Relaxed structures from a DFT study of F on O's site in amorphous In-Ga-Zn oxide (In:Ga:Zn = 1:1:2)

They can include metastable forms and reference structures, such as a clean host or a free molecule. Learned potentials proposed many of the starting structures, and made any amorphous part.

A periodic cell (FGa18In18O89Zn36, charge +1), relaxed in r2SCAN:
162
Lattice="12.7268 0 0 0 12.7268 0 0 0 12.7268" pbc="T T T"
O 5.295 10.028 0.015
In 4.474 2.421 0.383
O 4.457 0.295 0.535
Zn 10.736 9.87 0.485
Ga 10.587 2.4 0.706
O 11.169 0.47 0.901
Zn 7.822 0.967 0.864
Ga 2.129 4.944 0.873
O 3.533 6.171 0.908
In 5.657 5.788 0.964
O 12.203 8.609 1.026
Zn 0.509 0.267 1.054
O 7.835 4.944 1.1
Ga 9.64 5.496 1.117
Zn 8.134 10.853 1.181
O 1.212 11.272 1.19
O 10.935 4.161 1.322
O 0.616 2.102 1.569
O 6.404 1.978 1.733
Zn 2.634 7.836 1.657
In 5.33 9.598 2.12
O 8.654 12.446 2.24
O 10.809 10.734 2.3
O 5.839 7.606 2.361
O 6.132 11.439 2.449
O 3.784 2.384 2.484
Zn 7.094 3.642 2.495
In 4.987 0.536 2.615
O 1.662 4.55 2.599
O 9.377 6.521 2.601
Ga 10.511 12.623 2.568
O 10.411 2.022 2.719
O 8.182 9.405 2.651
O 3.342 9.717 2.673
Ga 2.188 11.171 2.694
In 12.427 3.685 2.798
O 5.597 4.872 2.919
Zn 7.771 7.52 2.858
Zn 12.678 8.817 2.895
Zn 1.942 1.824 3.034
O 2.867 0.028 3.295
O 1.596 7.705 3.284
Ga 9.841 9.729 3.487
O 12.096 5.487 3.898
Ga 10.645 6.62 3.892
O 11.054 8.395 3.903
O 0.932 10.407 3.926
In 4.079 3.753 3.977
Zn 1.549 5.889 4.067
In 7.46 11.791 4.101
O 11.536 12.658 4.139
Ga 9.394 2.404 4.163
O 7.985 3.586 4.24
In 5.186 6.702 4.279
O 0.661 2.602 4.425
O 5.614 0.564 4.632
O 8.393 0.872 4.667
O 3.508 5.585 4.658
In 2.534 9.112 4.718
O 7.215 6.983 4.803
O 9.111 10.563 4.96
O 4.477 8.466 5.111
Ga 12.54 11.415 5.058
Zn 3.654 0.161 5.221
Zn 12.078 1.463 5.327
Zn 8.052 5.219 5.35
O 6.53 10.382 5.342
Zn 6.814 1.927 5.389
O 9.907 5.883 5.393
O 3.325 2.187 5.487
Zn 7.577 8.814 5.519
O 3.453 11.012 5.611
O 10.405 2.494 5.734
F 5.621 3.583 5.657
Zn 11.91 5.329 5.942
O 1.163 5.226 5.974
Ga 4.915 10.03 6.09
O 11.771 10.084 6.057
O 0.647 12.699 6.099
Zn 9.268 0.861 6.394
In 1.667 3.254 6.351
O 1.607 8.288 6.357
O 11.676 7.238 7.029
O 8.758 8.595 7.026
Ga 12.692 8.778 6.956
In 9.899 10.385 6.981
O 7.816 1.931 7.131
Zn 4.517 2.621 7.098
Zn 2.103 6.535 7.069
Zn 9.629 6.779 7.085
O 10.391 12.358 7.157
Zn 9.646 3.533 7.414
O 8.327 5.026 7.364
O 0.323 2.225 7.598
O 11.396 4.629 7.682
O 3.932 6.562 7.662
Ga 0.716 0.441 7.847
O 5.191 9.646 7.848
O 3.125 3.641 7.944
O 5.239 1.073 7.97
Ga 7.042 1.057 8.549
Zn 4.98 7.881 8.608
O 0.193 9.544 8.606
Ga 3.977 5.108 8.718
Ga 11.808 6.269 8.67
Zn 10.507 0.376 8.847
O 2.236 0.059 8.893
O 5.686 4.365 8.905
Ga 7.298 5.304 8.902
O 0.997 6.544 8.876
O 7.462 12.027 8.92
O 10.188 2.362 8.979
O 6.804 7.085 8.956
O 9.964 6.951 9.138
In 8.426 8.397 9.141
Zn 6.014 10.784 9.069
O 9.815 10.059 9.231
In 12.044 3.274 9.296
O 12.418 12.597 9.326
In 4.097 0.51 9.571
In 1.607 8.457 9.675
O 7.188 1.939 10.145
O 3.664 8.308 10.111
Zn 11.55 9.635 10.05
O 11.739 5.218 10.238
O 7.134 9.618 10.289
Ga 1.25 12.109 10.338
O 1.043 3.378 10.401
O 8.257 4.689 10.426
O 3.237 5.367 10.419
Zn 5.815 3.236 10.456
O 9.703 0.181 10.594
Zn 9.06 2.122 10.628
Zn 1.045 5.43 10.629
O 4.8 11.564 10.576
Zn 2.91 3.45 10.689
Zn 9.889 5.71 10.72
O 1.925 10.494 10.789
In 8.505 11.227 10.751
O 4.241 2.091 10.852
O 12.692 8.262 11.037
Zn 3.711 9.826 11.421
In 11.512 0.166 11.567
Zn 3.743 6.915 11.626
Zn 6.414 8.659 11.719
O 11.804 10.806 11.691
O 0.942 0.496 11.777
O 11.504 2.332 11.751
O 5.699 7.021 12.052
Zn 0.755 2.542 12.202
Zn 7.685 3.965 12.158
Ga 5.51 11.871 12.311
O 5.699 3.964 12.353
O 10.205 6.497 12.443
O 9.005 9.996 12.426
O 7.3 12.191 12.384
O 0.879 5.767 12.541
Zn 12.098 6.991 12.495
In 0.815 9.713 12.502
O 8.856 2.374 12.643
O 2.615 3.385 12.706
O 2.628 8.607 12.653

A periodic cell (FGa18In18O89Zn36, charge +1), relaxed in HSE06:
162
Lattice="12.7268 0 0 0 12.7268 0 0 0 12.7268" pbc="T T T"
O 5.303 10.029 0.021
In 4.472 2.424 0.384
O 4.477 0.31 0.534
Zn 10.757 9.891 0.476
Ga 10.57 2.379 0.744
O 11.173 0.442 0.913
Zn 7.812 0.953 0.874
Ga 2.14 4.95 0.851
O 3.536 6.176 0.884
In 5.653 5.784 0.958
O 12.225 8.63 1.024
Zn 0.495 0.273 1.051
O 7.842 4.949 1.096
Ga 9.646 5.486 1.131
Zn 8.155 10.836 1.164
O 1.222 11.284 1.194
O 10.913 4.133 1.388
O 0.606 2.112 1.583
Zn 2.641 7.84 1.647
O 6.402 1.976 1.742
In 5.316 9.608 2.118
O 8.634 12.412 2.246
O 10.789 10.73 2.299
O 5.819 7.622 2.358
O 3.793 2.4 2.486
Zn 7.101 3.648 2.487
O 6.099 11.439 2.47
In 4.99 0.547 2.611
O 1.665 4.584 2.577
O 9.376 6.527 2.598
O 8.177 9.397 2.635
Ga 10.489 12.615 2.572
O 10.335 1.955 2.704
O 3.344 9.732 2.681
Ga 2.188 11.178 2.697
In 12.464 3.729 2.788
O 5.604 4.883 2.902
Zn 7.758 7.516 2.852
Zn 12.682 8.816 2.9
Zn 1.95 1.841 3.031
O 2.868 0.037 3.284
O 1.61 7.72 3.282
Ga 9.83 9.717 3.475
O 12.096 5.505 3.897
Ga 10.638 6.622 3.889
O 11.049 8.394 3.887
O 0.936 10.419 3.932
In 4.117 3.752 3.978
Zn 1.58 5.903 4.063
In 7.451 11.764 4.089
O 11.524 12.64 4.14
Ga 9.366 2.372 4.162
O 7.99 3.579 4.233
In 5.184 6.721 4.266
O 0.651 2.628 4.415
O 5.588 0.567 4.626
O 3.539 5.577 4.634
O 8.365 0.84 4.668
In 2.533 9.124 4.717
O 7.202 6.985 4.793
O 9.092 10.52 4.957
O 4.462 8.463 5.114
Ga 12.536 11.414 5.065
Zn 3.657 0.152 5.199
Zn 12.078 1.463 5.29
Zn 8.055 5.217 5.347
O 6.517 10.378 5.336
Zn 6.806 1.892 5.408
O 9.902 5.896 5.39
O 3.316 2.208 5.474
Zn 7.584 8.818 5.522
O 3.447 11.005 5.617
O 10.388 2.462 5.722
F 5.627 3.559 5.658
Zn 11.93 5.365 5.934
O 1.184 5.237 5.966
Ga 4.909 10.025 6.09
O 11.775 10.085 6.068
O 0.627 12.707 6.104
In 1.678 3.273 6.333
O 1.6 8.293 6.337
Zn 9.257 0.843 6.387
O 11.681 7.245 7.03
O 8.758 8.592 7.035
Ga 12.701 8.781 6.961
In 9.902 10.362 6.974
O 7.808 1.902 7.139
Zn 4.5 2.608 7.097
Zn 2.103 6.554 7.08
Zn 9.629 6.771 7.091
O 10.335 12.326 7.178
Zn 9.655 3.527 7.409
O 8.33 5.018 7.369
O 0.364 2.242 7.589
O 11.404 4.636 7.659
O 3.929 6.56 7.677
Ga 0.738 0.459 7.842
O 5.193 9.65 7.845
O 3.126 3.652 7.931
O 5.232 1.083 8.004
Ga 7.038 1.056 8.569
Zn 4.984 7.884 8.599
O 0.207 9.534 8.61
Ga 3.982 5.102 8.718
Ga 11.808 6.274 8.663
Zn 10.53 0.373 8.846
O 2.24 0.071 8.908
O 5.69 4.381 8.923
Ga 7.306 5.307 8.909
O 0.99 6.563 8.881
O 10.223 2.361 8.978
O 6.818 7.087 8.952
O 7.439 12.032 8.957
O 9.971 6.955 9.139
In 8.432 8.394 9.139
Zn 6.008 10.771 9.089
In 12.066 3.288 9.244
O 9.813 10.045 9.227
O 12.431 12.611 9.305
In 4.092 0.508 9.59
In 1.601 8.462 9.696
Zn 11.556 9.648 10.048
O 7.211 1.962 10.143
O 3.652 8.309 10.116
O 11.741 5.204 10.208
O 7.148 9.604 10.291
Ga 1.232 12.116 10.336
O 1.025 3.367 10.4
O 8.258 4.705 10.436
O 3.232 5.355 10.412
Zn 5.814 3.231 10.457
O 9.714 0.166 10.591
Zn 9.086 2.11 10.638
Zn 1.033 5.42 10.622
O 4.793 11.571 10.589
Zn 2.893 3.443 10.696
Zn 9.902 5.71 10.721
In 8.508 11.223 10.742
O 1.917 10.509 10.787
O 4.238 2.091 10.851
O 12.701 8.279 11.047
Zn 3.699 9.831 11.423
In 11.499 0.175 11.584
Zn 3.77 6.903 11.605
Zn 6.426 8.664 11.736
O 11.823 10.825 11.682
O 0.917 0.499 11.772
O 11.481 2.323 11.799
O 5.715 7.018 12.063
Zn 0.728 2.545 12.203
Zn 7.69 3.958 12.163
Ga 5.515 11.869 12.317
O 5.699 3.954 12.366
O 9.028 10.002 12.403
O 7.301 12.176 12.384
O 0.877 5.758 12.534
O 10.236 6.458 12.457
Zn 12.114 7.011 12.507
In 0.823 9.737 12.503
O 8.852 2.363 12.655
O 2.614 3.379 12.709
O 2.62 8.636 12.66

A periodic cell (FGa18In18O89Zn36, charge -1), relaxed in r2SCAN:
162
Lattice="12.7268 0 0 0 12.7268 0 0 0 12.7268" pbc="T T T"
O 5.349 9.966 0.167
In 4.436 2.425 0.352
Zn 10.512 9.703 0.497
O 4.47 0.281 0.551
Ga 10.564 2.377 0.741
Ga 2.158 5.005 0.747
O 3.567 6.242 0.742
O 11.153 0.456 0.929
Zn 7.811 0.977 0.881
In 5.701 5.815 0.92
Zn 0.482 0.329 1.016
O 12.083 8.578 1.004
O 7.829 4.928 1.121
Ga 9.636 5.473 1.083
O 1.099 11.312 1.216
O 10.93 4.154 1.33
Zn 8.01 10.857 1.278
O 0.614 2.17 1.49
Zn 2.586 7.852 1.562
O 6.4 1.979 1.756
O 5.924 7.59 2.283
In 5.299 9.577 2.319
O 10.708 10.698 2.265
O 8.601 12.437 2.281
O 3.747 2.407 2.391
Zn 6.986 3.649 2.546
O 1.715 4.677 2.512
O 9.428 6.574 2.524
O 6.086 11.451 2.543
In 4.958 0.603 2.643
O 3.27 9.765 2.609
Ga 10.463 12.611 2.57
O 10.288 1.993 2.694
In 12.488 3.741 2.728
Ga 2.115 11.203 2.692
Zn 7.815 7.515 2.816
Zn 12.595 8.936 2.841
O 8.099 9.427 2.787
O 5.486 4.891 2.887
Zn 1.942 1.81 2.964
O 1.487 7.811 3.144
O 2.849 0.03 3.32
Ga 9.797 9.758 3.539
In 3.71 4.035 3.834
O 12.109 5.53 3.831
Ga 10.655 6.656 3.852
O 11.023 8.432 3.919
O 0.885 10.428 3.926
Zn 1.436 6.061 4.004
O 11.446 12.65 4.147
Ga 9.335 2.433 4.158
In 5.282 6.745 4.21
In 7.409 11.834 4.177
O 0.623 2.572 4.303
O 7.949 3.65 4.25
O 3.41 6.085 4.429
In 2.584 9.046 4.606
O 5.544 0.543 4.679
O 8.294 0.939 4.696
O 4.715 8.7 4.746
O 7.277 7.027 4.796
O 9.093 10.601 5.002
Ga 12.471 11.41 5.05
Zn 3.679 12.697 5.237
Zn 12.087 1.498 5.385
Zn 8.077 5.25 5.362
O 9.934 5.909 5.354
Zn 6.735 1.928 5.495
Zn 7.594 8.891 5.508
O 6.603 10.533 5.614
O 3.382 10.859 5.635
O 10.37 2.498 5.718
F 5.47 3.372 5.848
O 1.156 5.339 5.903
Zn 11.931 5.361 5.902
In 1.931 3.382 6.016
Ga 4.93 10.026 6.1
O 11.735 10.069 6.062
O 0.488 12.679 6.111
O 1.635 8.293 6.259
Zn 9.246 0.859 6.383
O 2.971 1.349 6.374
Ga 0.018 8.804 6.921
Zn 2.132 6.571 7.045
O 11.698 7.276 7.012
O 8.754 8.585 7.034
In 9.886 10.375 7.025
Zn 9.656 6.794 7.061
O 7.83 1.914 7.21
O 10.287 12.343 7.196
Zn 4.422 2.432 7.267
O 8.35 5.013 7.349
Ga 1.496 0.768 7.36
O 0.494 2.345 7.351
Zn 9.628 3.495 7.411
O 11.367 4.673 7.607
O 3.979 6.592 7.612
O 3.132 3.693 7.911
O 5.091 9.614 7.867
O 5.298 0.994 8.158
Ga 4.043 5.11 8.641
Ga 11.829 6.311 8.64
O 0.266 9.535 8.572
Ga 7.103 1.026 8.65
Zn 5.008 7.862 8.67
Zn 10.663 0.377 8.844
O 2.231 0.158 8.942
O 10.32 2.352 8.944
O 5.728 4.36 8.926
Ga 7.337 5.284 8.9
O 1.03 6.576 8.854
O 6.821 7.054 8.901
In 12.197 3.295 9.018
O 7.403 11.977 9.001
O 9.966 6.919 9.109
Zn 5.994 10.693 9.096
In 8.432 8.367 9.161
O 9.794 10.046 9.255
O 12.21 12.236 9.602
In 4.122 0.39 9.707
In 1.612 8.477 9.751
Zn 11.621 9.874 9.976
O 11.79 5.187 10.148
O 7.294 1.97 10.204
O 3.68 8.296 10.156
O 1.056 3.352 10.316
O 7.125 9.561 10.295
Ga 1.175 12.14 10.261
Zn 5.847 3.197 10.447
O 8.287 4.673 10.425
O 3.301 5.357 10.353
O 9.641 0.167 10.581
Zn 9.205 2.142 10.647
Zn 2.929 3.436 10.595
Zn 1.075 5.421 10.562
Zn 9.951 5.633 10.668
O 4.792 11.439 10.687
O 1.874 10.543 10.792
In 8.469 11.202 10.756
O 4.258 2.073 10.856
O 12.644 8.319 11.004
Zn 4.002 6.848 11.493
Zn 3.7 9.796 11.518
In 11.453 0.103 11.583
O 0.921 0.512 11.759
O 11.429 2.3 11.775
O 11.534 10.719 11.841
O 5.905 7.085 12.034
Zn 6.812 8.748 12.048
Zn 0.694 2.547 12.105
Zn 7.686 3.934 12.162
O 5.699 3.965 12.338
O 10.202 6.451 12.391
Zn 12.085 7.019 12.432
Ga 5.513 11.782 12.425
O 7.304 12.163 12.433
O 0.859 5.786 12.457
O 8.665 9.75 12.526
In 0.675 9.784 12.5
O 2.595 3.427 12.61
O 8.841 2.373 12.67
O 2.491 8.74 12.653

A periodic cell (FGa18In18O89Zn36, charge -1), relaxed in HSE06:
162
Lattice="12.7268 0 0 0 12.7268 0 0 0 12.7268" pbc="T T T"
O 5.357 9.998 0.098
In 4.429 2.435 0.336
O 4.494 0.305 0.532
Zn 10.539 9.721 0.499
Ga 2.157 4.996 0.729
O 3.564 6.232 0.731
Ga 10.56 2.361 0.76
O 11.161 0.44 0.936
Zn 7.815 0.972 0.887
In 5.692 5.814 0.932
Zn 0.481 0.32 1.017
O 12.108 8.593 1.012
O 7.832 4.938 1.116
Ga 9.639 5.467 1.101
O 1.133 11.315 1.235
Zn 8.032 10.857 1.257
O 10.914 4.132 1.372
O 0.611 2.166 1.494
Zn 2.592 7.827 1.581
O 6.412 1.977 1.762
In 5.288 9.609 2.187
O 5.881 7.634 2.306
O 10.702 10.698 2.271
O 8.598 12.418 2.281
O 3.763 2.42 2.364
Zn 6.994 3.655 2.538
O 1.693 4.689 2.482
O 9.413 6.57 2.532
O 6.08 11.452 2.513
In 4.967 0.617 2.622
Ga 10.456 12.606 2.574
O 10.25 1.953 2.687
In 12.506 3.759 2.719
O 8.113 9.419 2.748
O 3.319 9.783 2.688
Ga 2.139 11.203 2.712
Zn 7.794 7.52 2.827
O 5.503 4.905 2.877
Zn 12.603 8.934 2.858
Zn 1.955 1.833 2.954
O 1.502 7.831 3.165
O 2.865 0.045 3.305
Ga 9.788 9.752 3.53
In 3.737 4.02 3.836
O 12.102 5.536 3.831
Ga 10.646 6.655 3.852
O 11.014 8.43 3.907
O 0.897 10.444 3.94
Zn 1.446 6.059 3.997
Ga 9.322 2.399 4.157
O 7.958 3.63 4.244
In 5.257 6.771 4.214
In 7.388 11.81 4.156
O 11.44 12.635 4.152
O 0.612 2.586 4.289
O 3.418 6.047 4.356
O 5.551 0.534 4.648
In 2.573 9.059 4.646
O 8.289 0.899 4.693
O 7.253 7.017 4.783
O 4.606 8.583 4.971
O 9.063 10.565 4.999
Ga 12.474 11.413 5.061
Zn 3.694 12.694 5.22
O 9.922 5.915 5.349
Zn 12.09 1.501 5.356
Zn 8.074 5.24 5.354
Zn 6.746 1.9 5.493
Zn 7.581 8.879 5.515
O 6.55 10.491 5.541
O 10.359 2.473 5.708
O 3.378 10.871 5.656
F 5.504 3.36 5.855
O 1.166 5.336 5.902
Zn 11.941 5.368 5.896
In 1.957 3.389 5.986
Ga 4.903 10.011 6.137
O 11.732 10.07 6.067
O 0.458 12.687 6.135
O 1.605 8.293 6.27
Zn 9.252 0.839 6.371
O 2.979 1.33 6.377
Ga 0 8.801 6.934
O 11.685 7.275 7.018
O 8.749 8.582 7.035
In 9.883 10.355 7.013
Zn 2.116 6.578 7.056
Zn 9.649 6.778 7.064
O 7.842 1.897 7.208
Zn 4.42 2.433 7.245
O 10.236 12.311 7.225
Ga 1.501 0.781 7.35
O 0.526 2.368 7.336
Zn 9.62 3.48 7.412
O 8.345 5.012 7.354
O 11.359 4.672 7.592
O 3.96 6.59 7.635
O 3.142 3.693 7.904
O 5.102 9.645 7.902
O 5.307 1.016 8.171
Ga 4.045 5.103 8.642
Ga 11.816 6.305 8.635
O 0.261 9.525 8.581
Ga 7.112 1.039 8.658
Zn 4.996 7.876 8.651
Zn 10.672 0.362 8.847
O 2.216 0.173 8.946
O 10.35 2.34 8.942
O 5.732 4.382 8.939
Ga 7.339 5.299 8.907
O 1.008 6.585 8.863
O 6.824 7.068 8.908
In 12.208 3.301 8.978
O 7.411 11.997 9.019
O 9.963 6.926 9.114
In 8.437 8.371 9.148
Zn 5.999 10.722 9.128
O 9.798 10.032 9.251
O 12.209 12.224 9.618
In 4.104 0.421 9.683
In 1.598 8.476 9.753
Zn 11.628 9.891 9.987
O 11.778 5.171 10.124
O 7.318 2.001 10.194
O 3.653 8.29 10.168
O 1.035 3.345 10.307
O 3.3 5.348 10.349
O 7.149 9.566 10.284
Ga 1.173 12.137 10.262
Zn 5.849 3.201 10.443
O 8.279 4.704 10.437
O 9.658 0.153 10.593
Zn 2.908 3.436 10.587
Zn 1.05 5.411 10.556
Zn 9.23 2.124 10.659
Zn 9.954 5.646 10.677
In 8.485 11.199 10.744
O 4.781 11.49 10.666
O 4.255 2.085 10.842
O 1.873 10.544 10.79
O 12.671 8.335 11.029
Zn 4.014 6.832 11.484
Zn 3.687 9.807 11.5
In 11.459 0.1 11.593
O 0.915 0.502 11.759
O 11.418 2.282 11.8
O 11.569 10.727 11.853
Zn 6.831 8.747 12.018
Zn 0.68 2.534 12.099
O 5.903 7.096 12.074
Zn 7.69 3.936 12.165
O 5.698 3.962 12.348
O 0.865 5.79 12.448
O 10.229 6.426 12.412
Ga 5.527 11.821 12.383
O 7.315 12.167 12.414
Zn 12.099 7.035 12.45
In 0.699 9.796 12.517
O 8.691 9.762 12.502
O 2.587 3.419 12.6
O 8.845 2.374 12.677
O 2.52 8.801 12.722

A periodic cell (Ga18In18O90Zn36), relaxed in r2SCAN:
162
Lattice="12.7268 0 0 0 12.7268 0 0 0 12.7268" pbc="T T T"
O 2.627 3.401 0.005
O 5.329 9.999 0.18
In 4.486 2.43 0.404
Zn 10.54 9.73 0.489
O 4.427 0.305 0.575
Ga 10.6 2.389 0.678
Ga 2.136 4.996 0.834
O 3.561 6.215 0.825
O 11.158 0.473 0.888
Zn 7.789 0.998 0.866
In 5.704 5.846 0.896
Zn 0.502 0.253 1.031
O 7.866 4.942 1.037
O 12.099 8.571 1.023
Ga 9.66 5.483 1.082
Zn 8.062 10.916 1.215
O 1.155 11.243 1.241
O 10.954 4.153 1.284
O 0.608 2.078 1.593
Zn 2.688 7.879 1.638
O 6.359 2.005 1.756
O 10.689 10.711 2.265
O 6.186 11.545 2.34
O 8.639 12.498 2.253
O 5.823 7.628 2.392
In 5.422 9.655 2.385
O 3.726 2.362 2.536
Zn 7.148 3.67 2.451
O 1.612 4.584 2.537
Ga 10.493 12.622 2.54
O 9.38 6.518 2.56
O 8.132 9.375 2.629
In 4.93 0.543 2.662
O 10.421 2.039 2.734
O 3.366 9.729 2.749
Ga 2.152 11.139 2.729
In 12.415 3.669 2.793
O 5.669 4.935 2.818
Zn 7.758 7.475 2.84
Zn 12.617 8.809 2.865
Zn 1.899 1.777 3.061
O 1.554 7.715 3.217
O 2.828 12.719 3.361
Ga 9.756 9.737 3.501
In 4.197 3.843 3.845
O 12.07 5.484 3.88
Ga 10.623 6.624 3.87
O 10.989 8.412 3.897
O 0.859 10.37 3.93
Zn 1.529 5.901 4.007
In 7.38 11.833 4.107
O 11.456 12.623 4.132
Ga 9.359 2.4 4.161
O 8.059 3.684 4.156
In 5.196 6.703 4.268
O 0.688 2.601 4.469
O 3.478 5.613 4.511
O 5.529 0.342 4.679
O 8.237 0.951 4.678
In 2.449 9.045 4.717
O 7.221 6.959 4.79
O 6.273 10.105 4.815
O 8.95 10.537 4.988
Ga 12.432 11.355 5.049
O 4.316 8.282 5.235
Zn 8.068 5.217 5.345
Zn 3.623 12.684 5.308
Zn 12.051 1.419 5.385
Zn 6.637 1.932 5.437
O 9.91 5.92 5.395
O 5.229 3.204 5.511
Zn 7.574 8.828 5.46
O 10.372 2.454 5.739
O 3.375 10.83 5.69
O 1.164 5.307 5.938
Zn 11.901 5.391 5.932
Ga 4.885 9.869 6.032
O 11.647 10.037 6.058
O 0.456 12.616 6.117
O 2.802 1.421 6.331
Zn 9.148 0.892 6.417
In 1.617 3.353 6.377
O 1.51 8.28 6.361
O 8.674 8.599 7.025
Ga 12.621 8.789 6.988
In 9.814 10.382 7.038
Zn 4.408 2.489 7.104
Zn 2.097 6.58 7.1
Zn 9.596 6.803 7.089
O 11.637 7.228 7.053
O 10.232 12.348 7.147
O 7.719 1.926 7.167
O 8.355 4.993 7.344
Ga 1.421 0.665 7.427
Zn 9.705 3.535 7.411
O 0.364 2.193 7.608
O 11.463 4.595 7.659
O 3.926 6.594 7.67
O 5.406 9.591 7.747
O 3.095 3.707 7.89
O 5.194 1.038 8.114
Ga 7.002 1.037 8.596
Zn 5.003 7.887 8.621
O 0.156 9.544 8.625
Ga 4.007 5.108 8.675
Ga 11.798 6.24 8.671
Zn 10.641 0.374 8.796
O 2.278 0.01 8.914
O 5.691 4.34 8.899
Ga 7.309 5.255 8.87
O 0.988 6.561 8.892
O 6.79 7.023 8.907
O 7.38 11.993 8.929
O 10.211 2.345 8.961
O 9.931 6.93 9.126
Zn 5.937 10.731 9.143
In 8.359 8.364 9.16
In 12.086 3.208 9.304
O 9.76 10.02 9.254
O 12.289 12.499 9.558
In 4.103 0.455 9.723
In 1.589 8.491 9.723
O 3.671 8.353 10.109
Zn 11.522 9.68 10.062
O 7.184 1.922 10.194
O 11.732 5.176 10.221
O 7.083 9.582 10.298
Ga 1.186 12.114 10.276
Zn 5.806 3.22 10.447
O 1.086 3.384 10.407
O 8.267 4.656 10.391
O 3.305 5.392 10.4
O 9.657 0.148 10.558
Zn 9.075 2.067 10.604
Zn 1.053 5.433 10.6
Zn 2.948 3.507 10.736
Zn 9.885 5.681 10.699
In 8.44 11.223 10.717
O 4.776 11.486 10.694
O 1.858 10.505 10.806
O 4.234 2.098 10.91
O 12.657 8.269 11.037
In 11.482 0.109 11.544
Zn 3.918 6.942 11.547
Zn 3.709 9.816 11.519
O 11.52 2.307 11.73
O 0.981 0.468 11.805
O 11.596 10.716 11.809
Zn 7.692 3.937 12.115
O 5.848 7.159 12.066
Zn 6.79 8.807 12.061
Zn 0.782 2.49 12.182
O 5.702 3.981 12.341
O 10.196 6.5 12.409
O 7.289 12.213 12.385
O 0.881 5.782 12.494
Zn 12.093 6.981 12.473
In 0.714 9.733 12.517
O 8.705 9.809 12.465
Ga 5.503 11.812 12.454
O 8.861 2.362 12.64
O 2.555 8.689 12.675
